Hexagonal Li2CuNbO4 from first principles

This crystal was built from Na2CuNbO4 (P-6m2; itself a randomly generated crystal) by replacing Na by Li.

The geometry is from PBEsol (Quantum ESPRESSO, 50 Ry cutoff) under symmetry constraints. Values from the machine-learned potential MACE-MPA-0 follow a separate relaxation.

Computing times, on virtual CPUs of a shared server
Method | k-points | One run
PBEsol (Quantum ESPRESSO) | 13×13×4 | 92 s on 6 CPUs
MACE-MPA-0 | n/a | under 1 s on 1 CPU
One run is the wall time to compute the 8-atom cell from scratch, at fixed geometry with those k-points, plus any analysis of its bands, orbitals and charges, which differs between methods.

A machine-learned potential finds that this structure, once disturbed, distorts and gains at least 61 meV per atom. The density of states is a broadened average over interpolated bands, and can be 20% or more from the value at the Fermi level itself.

data_Li2CuNbO4
_symmetry_space_group_name_H-M 'P-6m2'
_symmetry_Int_Tables_number 187
_cell_length_a 3.384
_cell_length_b 3.384
_cell_length_c 9.137
_cell_angle_alpha 90
_cell_angle_beta 90
_cell_angle_gamma 120
loop_
_atom_site_label
_atom_site_fract_x
_atom_site_fract_y
_atom_site_fract_z
O1 0.3333 0.6667 0.5
O2 0.6667 0.3333 0.2079
O3 0 0 0
Li1 0 0 0.275
Cu1 0.6667 0.3333 0.5
Nb1 0.6667 0.3333 0

Property | Method and value
Formation energy (eV/atom) | PBEsol gives −1.749, MACE-MPA-0 gives −1.791
Volume per atom (Å³) | PBEsol gives 11.33, MACE-MPA-0 gives 11.75
Density of states at E_F (states/eV per atom) | PBEsol gives 0.26

It has no band gap in PBEsol, and the states at the Fermi level are mainly Cu d, Nb d and O p.

At 0 K, MACE-MPA-0 finds it unstable against strain.